Relaxed structures from a DFT study of interstitial H in amorphous In-Ga-Zn oxide (In:Ga:Zn = 2:1:1)

They can include metastable forms and reference structures, such as a clean host or a free molecule. Learned potentials proposed many of the starting structures, and made any amorphous part.

A periodic cell (Ga18HIn36O99Zn18, charge -1), relaxed in r2SCAN:
172
Lattice="12.999 0 0 0 12.999 0 0 0 12.999" pbc="T T T"
Zn 0.757 0.905 0.064
O 1.173 2.852 0.1
O 7.447 7.332 0.058
In 7.389 9.412 0.095
O 5.426 10.026 0.142
In 6.264 0.44 0.348
In 10.143 4.536 0.307
O 9.517 9.454 0.348
O 0.446 10.159 0.358
O 7.787 11.718 0.403
In 3.221 2.407 0.563
In 0.488 4.702 0.769
O 8.227 5.022 0.751
O 10.798 12.224 0.814
In 10.43 1.232 0.983
In 6.354 4.001 0.988
In 0.126 8.198 1.08
O 5.224 2.244 1.231
O 4.66 5.285 1.221
In 2.722 11.691 1.23
O 11.632 3.398 1.459
Zn 4.694 7.21 1.479
O 12.455 6.287 1.601
Ga 8.021 6.709 1.7
O 4.704 12.63 1.689
O 0.706 12.821 1.679
O 8.37 0.888 1.764
In 12.34 11.19 1.826
Zn 5.361 10.74 1.967
O 2.002 7.925 2.068
O 9.785 6.838 2.202
Ga 8.315 12.019 2.172
O 7.67 8.727 2.393
In 9.796 9.033 2.373
O 11.883 9.178 2.489
O 1.701 4.826 2.641
O 2.863 2.018 2.706
O 4.869 8.762 2.683
Zn 4.722 1.154 2.912
O 7.307 3.725 2.904
Zn 2.927 9.502 2.853
O 6.685 6.415 2.987
O 6.775 11.544 3.02
O 10.886 1.324 3.052
O 9.657 11.151 3.105
Zn 1.304 0.749 3.21
Ga 11.776 2.928 3.235
Ga 1.803 6.582 3.323
In 11.377 6.283 3.4
In 8.101 1.948 3.54
Ga 2.071 3.397 3.702
Ga 6.373 8.211 3.652
O 0.417 2.452 4.023
O 12.542 11.355 3.995
O 11.092 4.353 4.088
Ga 7.088 5.02 4.175
O 0.213 6.77 4.248
O 6.096 1.35 4.266
In 10.792 12.68 4.379
O 3.207 6.827 4.464
O 9.948 8.707 4.538
O 8.634 0.167 4.65
O 1.977 12.881 4.701
Zn 11.644 9.709 4.811
O 2.756 9.791 4.779
Zn 8.984 10.399 4.944
H 4.072 11.245 4.925
In 6.584 12.263 4.981
O 4.508 12.108 5.072
O 8.99 2.867 5.218
O 2.905 3.681 5.268
O 5.689 4.527 5.274
Zn 3.92 5.333 5.401
O 8.317 5.77 5.359
O 5.939 7.816 5.395
O 7.189 10.254 5.389
In 1.212 11.069 5.401
Zn 5.55 2.639 5.636
O 11.003 6.436 5.86
Zn 9.322 7.467 5.887
In 3.752 8.289 5.939
O 10.48 11.174 5.875
Ga 3.206 0.158 6.044
O 11.661 0.612 6.043
Zn 0.009 1.966 5.988
In 10.186 4.431 5.996
Ga 12.767 7.054 6.006
O 12.84 8.887 6.098
In 8.533 1.302 6.464
Zn 6.807 6.464 6.569
O 4.296 1.502 6.724
Ga 6.721 9.395 6.918
O 1.544 1.346 6.971
Zn 2.734 2.831 7.004
O 7.086 12.772 7.009
O 11.947 3.353 7.071
O 0.772 6.081 7.141
O 3.905 6.36 7.139
O 2.667 11.755 7.128
O 6.869 2.416 7.198
O 0.07 11.388 7.214
O 8.018 8.024 7.32
O 4.939 9.429 7.259
Ga 11.323 12.149 7.299
O 9.193 4.285 7.818
O 2.373 8.794 7.757
Zn 0.536 9.53 7.814
O 9.805 0.54 7.87
O 6.475 5.34 8.053
Zn 11.244 1.926 8.24
Ga 7.448 3.825 8.177
In 5.678 0.918 8.372
O 2.613 4.102 8.434
In 12.974 4.699 8.487
In 2.315 6.826 8.47
O 7.296 10.306 8.543
In 1.274 12.827 8.452
In 4.59 4.839 8.593
In 3.618 10.415 8.552
O 10.372 10.979 8.584
In 8.516 12.03 8.574
O 12.205 0.259 8.96
O 4.72 12.159 9.16
O 5.079 2.837 9.312
O 11.188 5.457 9.277
In 8.242 8.652 9.485
Ga 9.687 4.397 9.641
O 12.898 9.188 9.553
O 7.301 0.288 9.738
Ga 11.231 9.844 9.736
O 2.422 0.974 9.834
O 0.898 6.207 9.834
O 1.946 11.278 9.809
O 10.477 2.679 9.897
O 0.406 3.21 9.886
O 7.916 3.505 9.948
O 3.932 6.216 10.041
O 10.193 8.375 10.103
In 2.442 2.956 10.209
O 7.061 7.201 10.311
O 4.788 9.572 10.337
Zn 5.211 7.641 10.417
In 6.226 11.287 10.463
Ga 11.54 12.814 10.62
In 8.621 1.696 10.896
In 11.28 6.702 10.902
O 9.718 12.879 10.947
Zn 5.925 3.096 11.019
In 3.36 12.561 11.026
O 7.958 10.198 11.102
O 9.362 5.548 11.248
O 11.671 11.024 11.156
O 2.308 8.503 11.25
In 0.917 10.089 11.289
In 12.008 2.925 11.363
Ga 1.32 6.98 11.424
Ga 7.587 6.054 11.709
O 5.312 12.645 11.722
O 3.766 3.406 11.754
O 12.269 0.931 11.897
O 6.149 4.876 11.888
O 12.692 7.72 12.021
Ga 3.95 9.322 12.082
O 11.883 4.87 12.163
In 4.01 5.518 12.199
O 7.047 2.08 12.253
O 2.891 10.852 12.279
In 9.652 11.225 12.296
O 9.965 2.563 12.491
O 4.537 7.572 12.512
O 1.936 5.754 12.615
O 2.651 0.491 12.853

A periodic cell (Ga18HIn36O99Zn18, charge -1), relaxed in HSE06:
172
Lattice="12.999 0 0 0 12.999 0 0 0 12.999" pbc="T T T"
Zn 0.779 0.883 0.063
O 1.111 2.864 0.117
O 7.477 7.319 0.074
In 7.382 9.379 0.091
O 5.439 10.018 0.145
In 6.271 0.417 0.31
In 10.072 4.531 0.318
O 0.515 10.258 0.28
O 9.491 9.42 0.375
O 7.805 11.682 0.413
In 3.208 2.454 0.521
In 0.526 4.762 0.718
O 8.175 4.984 0.843
O 10.846 12.159 0.787
In 10.251 1.065 0.994
In 0.261 8.329 0.976
O 5.219 2.334 1.151
In 6.212 4.193 1.157
O 4.47 5.347 1.222
In 2.776 11.724 1.181
Zn 4.237 7.296 1.486
O 12.784 6.464 1.568
Ga 8.055 6.711 1.72
O 4.774 12.675 1.656
O 0.769 12.821 1.682
O 8.297 0.814 1.815
O 11.602 3.991 1.78
In 12.399 11.216 1.815
O 2.155 7.923 2.046
Zn 5.342 10.727 1.964
O 9.874 6.781 2.11
Ga 8.26 11.928 2.193
O 7.736 8.627 2.443
In 9.884 8.971 2.373
O 11.944 9.236 2.353
O 2.863 2.073 2.659
O 1.662 4.847 2.661
O 4.857 8.765 2.703
Zn 4.73 1.236 2.835
Zn 2.95 9.586 2.888
O 10.928 1.355 2.957
O 7.204 3.693 2.969
O 6.7 6.334 2.979
In 11.495 5.966 3.081
O 9.658 11.134 3.094
O 6.755 11.444 3.062
Zn 1.325 0.79 3.21
Ga 11.736 2.962 3.32
Ga 1.685 6.615 3.32
In 8.026 1.932 3.547
Ga 6.34 8.114 3.6
Ga 2.052 3.416 3.695
O 0.41 2.449 4.016
O 12.546 11.362 3.99
Ga 7.091 5.004 4.233
O 0.061 6.746 4.22
O 6.051 1.325 4.255
In 10.774 12.68 4.341
O 11.228 4.363 4.352
O 3.079 6.838 4.505
O 10.004 8.683 4.535
O 8.641 0.187 4.632
O 2.057 12.911 4.674
O 2.73 9.82 4.802
Zn 11.659 9.73 4.887
Zn 9.004 10.345 4.904
H 4.102 11.19 5.002
In 6.599 12.252 4.979
O 9.016 2.876 5.144
O 4.548 12.043 5.146
O 2.91 3.66 5.252
O 5.663 4.541 5.299
Zn 3.88 5.341 5.382
O 8.325 5.767 5.384
O 5.941 7.811 5.375
In 1.224 11.148 5.377
O 7.254 10.305 5.479
Zn 5.545 2.641 5.634
Zn 9.375 7.465 5.921
In 3.735 8.294 5.922
O 10.475 11.191 5.857
Ga 3.264 0.143 6.038
O 11.648 0.61 5.978
Zn 12.962 2.003 6.014
Ga 12.652 6.979 5.999
In 10.105 4.46 6.1
O 12.813 8.808 6.111
O 10.935 6.408 6.324
In 8.593 1.35 6.439
Zn 6.823 6.451 6.597
O 4.306 1.494 6.743
Ga 6.706 9.361 6.905
O 1.504 1.363 6.969
Zn 2.726 2.816 6.993
O 7.123 12.79 6.965
O 6.902 2.385 7.132
O 0.761 6.001 7.072
O 3.915 6.353 7.127
O 2.663 11.781 7.128
O 11.906 3.323 7.151
O 4.926 9.426 7.229
O 0.081 11.392 7.163
O 7.997 8.015 7.335
Ga 11.341 12.166 7.268
O 2.389 8.785 7.749
O 9.812 0.536 7.85
Zn 0.547 9.513 7.756
O 9.119 4.074 7.878
O 6.505 5.321 8.08
In 5.737 0.9 8.33
Zn 11.227 1.916 8.318
Ga 7.311 3.711 8.319
In 2.286 6.787 8.361
In 8.507 11.967 8.405
In 1.282 12.855 8.435
O 2.722 4.042 8.46
In 12.855 4.757 8.472
In 3.627 10.432 8.519
In 4.616 4.87 8.611
O 7.28 10.275 8.551
O 10.371 10.981 8.555
O 12.2 0.218 8.939
O 4.752 12.173 9.116
O 5.425 2.92 9.251
O 11.108 5.433 9.361
In 8.229 8.628 9.488
O 12.915 9.263 9.514
O 7.374 0.207 9.668
Ga 9.649 4.334 9.672
O 0.885 6.248 9.739
Ga 11.224 9.831 9.7
O 2.456 1.021 9.802
O 1.98 11.328 9.78
O 0.345 3.299 9.896
O 10.464 2.628 9.995
O 3.929 6.237 10.026
O 7.951 3.494 10.064
O 10.183 8.369 10.081
In 2.332 2.989 10.227
O 7.04 7.201 10.335
O 4.783 9.594 10.311
Zn 5.189 7.667 10.4
In 6.261 11.283 10.414
Ga 11.554 12.787 10.62
In 8.632 1.606 10.839
In 11.187 6.691 10.971
In 3.396 12.605 10.985
Zn 5.989 3.095 11.109
O 7.951 10.164 11.11
O 11.635 10.992 11.134
O 9.774 12.898 11.098
In 0.941 10.146 11.215
O 9.324 5.537 11.33
Ga 1.283 7.009 11.333
O 2.267 8.542 11.298
In 12.02 2.913 11.421
O 3.737 3.417 11.689
Ga 7.548 6.056 11.734
O 5.341 12.626 11.671
O 12.413 0.91 11.778
O 6.119 4.878 11.974
O 12.662 7.719 11.97
Ga 3.961 9.363 12.057
O 7.125 1.942 12.202
O 11.844 4.862 12.212
In 3.997 5.544 12.15
O 2.936 10.908 12.233
In 9.662 11.152 12.295
O 1.921 5.74 12.472
O 4.482 7.603 12.501
O 10.126 2.544 12.651
O 2.689 0.533 12.827

A periodic cell (Ga18In36O99Zn18), relaxed in r2SCAN:
171
Lattice="12.999 0 0 0 12.999 0 0 0 12.999" pbc="T T T"
Zn 0.714 1.061 0.134
In 10.245 4.559 0.139
O 7.505 7.305 0.121
In 7.461 9.403 0.139
O 5.513 10.044 0.078
In 6.547 0.51 0.3
O 1.306 2.873 0.343
O 9.56 9.492 0.376
O 7.89 11.802 0.386
O 0.63 10.323 0.485
In 3.337 2.326 0.645
O 8.337 4.926 0.693
In 0.527 4.721 0.763
O 10.835 12.308 0.758
In 6.458 3.777 0.885
In 2.3 11.682 0.941
In 10.48 1.324 0.965
In 0.068 8.239 1.11
O 4.817 5.096 1.203
O 5.304 1.874 1.339
O 11.622 3.343 1.388
Zn 5.06 7.054 1.439
O 12.382 6.274 1.569
O 8.433 1.02 1.736
Ga 8.104 6.498 1.661
O 0.643 12.877 1.737
Zn 5.296 10.735 1.9
In 12.223 11.259 1.899
O 1.891 7.913 2.087
O 3.811 11.924 2.214
Ga 8.301 12.135 2.192
O 9.702 6.951 2.359
O 7.587 9.15 2.449
In 9.722 9.106 2.436
O 11.816 9.249 2.407
O 1.707 4.826 2.649
O 4.879 8.756 2.581
O 2.933 1.958 2.766
O 6.543 12.054 2.752
O 7.331 3.848 2.857
O 6.693 6.574 2.892
O 10.938 1.321 3.05
Zn 4.635 0.628 3.069
O 9.636 11.263 3.103
Ga 11.808 2.939 3.19
Zn 3.069 8.938 3.226
Zn 1.404 0.726 3.252
Ga 1.719 6.542 3.336
In 11.346 6.27 3.405
In 8.072 2.047 3.55
Ga 6.398 8.379 3.637
Ga 2.115 3.373 3.677
O 0.434 2.488 3.991
O 11.036 4.332 4.015
Ga 6.986 5.126 4.12
O 12.528 11.377 4.051
O 6.158 1.503 4.283
O 0.165 6.785 4.272
O 3.173 6.971 4.398
In 10.773 12.767 4.439
O 8.603 0.198 4.645
O 9.916 8.844 4.584
O 4.51 12.421 4.726
O 2.579 9.726 4.864
O 1.809 0.16 4.985
Zn 11.609 9.8 4.993
Zn 8.954 10.525 4.981
In 6.525 12.39 4.963
O 5.614 4.625 5.229
O 8.982 2.885 5.261
O 2.873 3.771 5.264
O 8.226 5.861 5.292
O 5.877 7.91 5.335
O 7.123 10.372 5.302
Zn 3.855 5.444 5.358
In 1.247 11.2 5.426
Zn 5.492 2.717 5.614
O 10.946 6.445 5.768
Zn 9.279 7.499 5.82
Zn 0.047 1.971 5.907
O 10.46 11.253 5.927
Ga 3.416 0.106 5.957
In 10.206 4.432 5.973
Ga 12.7 7.048 6.04
In 3.749 8.378 6.05
O 11.659 0.661 6.109
O 12.712 8.855 6.235
In 8.439 1.325 6.478
Zn 6.775 6.586 6.526
O 4.244 1.573 6.773
Ga 6.749 9.564 6.917
Zn 2.685 2.855 6.96
O 11.903 3.417 7.001
O 3.843 6.457 7.111
O 2.759 11.854 7.148
O 7.017 12.82 7.056
O 6.817 2.515 7.217
O 0.752 6.113 7.169
O 0.111 11.422 7.228
O 1.257 1.693 7.324
O 7.996 8.137 7.266
O 4.975 9.546 7.283
Ga 11.349 12.184 7.355
O 9.163 4.535 7.781
O 2.401 8.848 7.832
Zn 0.565 9.571 7.823
O 9.757 0.592 7.869
O 6.441 5.448 8.014
Zn 11.267 1.916 8.111
Ga 7.464 3.956 8.103
In 5.655 0.983 8.399
O 2.595 4.206 8.4
In 0.077 4.589 8.423
In 1.318 12.926 8.44
In 4.565 4.914 8.512
In 2.262 6.864 8.513
O 7.358 10.39 8.557
In 3.644 10.476 8.608
O 10.395 11.021 8.625
In 8.539 12.122 8.698
O 12.202 0.266 8.96
O 11.299 5.436 9.203
O 4.964 2.905 9.332
O 4.789 12.179 9.271
In 8.311 8.707 9.446
Ga 9.731 4.494 9.57
O 12.928 9.185 9.57
Ga 11.271 9.879 9.747
O 7.288 0.417 9.808
O 2.562 0.989 9.797
O 10.497 2.745 9.771
O 1.954 11.329 9.809
O 7.916 3.558 9.87
O 0.817 6.317 9.911
O 0.569 3.274 9.954
O 3.923 6.234 10.037
In 2.636 2.965 10.146
O 10.267 8.377 10.07
O 7.136 7.279 10.322
O 4.859 9.549 10.333
Zn 5.263 7.602 10.375
In 6.245 11.274 10.586
Ga 11.582 12.826 10.631
In 11.575 6.765 10.717
In 8.692 1.786 10.815
Zn 6.016 3.214 10.911
O 9.739 12.893 10.889
In 3.428 12.602 11.035
O 8.019 10.224 11.118
In 12.026 2.949 11.226
O 9.436 5.574 11.192
O 2.408 8.507 11.25
O 11.74 11.035 11.19
In 0.976 10.066 11.266
Ga 1.441 6.995 11.494
Ga 7.667 6.093 11.669
O 3.838 3.359 11.834
O 6.216 4.943 11.824
O 12.315 0.988 11.864
O 5.356 12.653 11.883
O 12.013 4.896 12.086
O 12.817 7.843 12.053
Ga 4.049 9.266 12.075
In 4.084 5.464 12.222
O 2.985 10.812 12.201
O 7.107 2.269 12.273
In 9.695 11.252 12.292
O 10.021 2.575 12.373
O 4.627 7.518 12.547
O 2.021 5.754 12.659
O 2.584 0.502 12.796
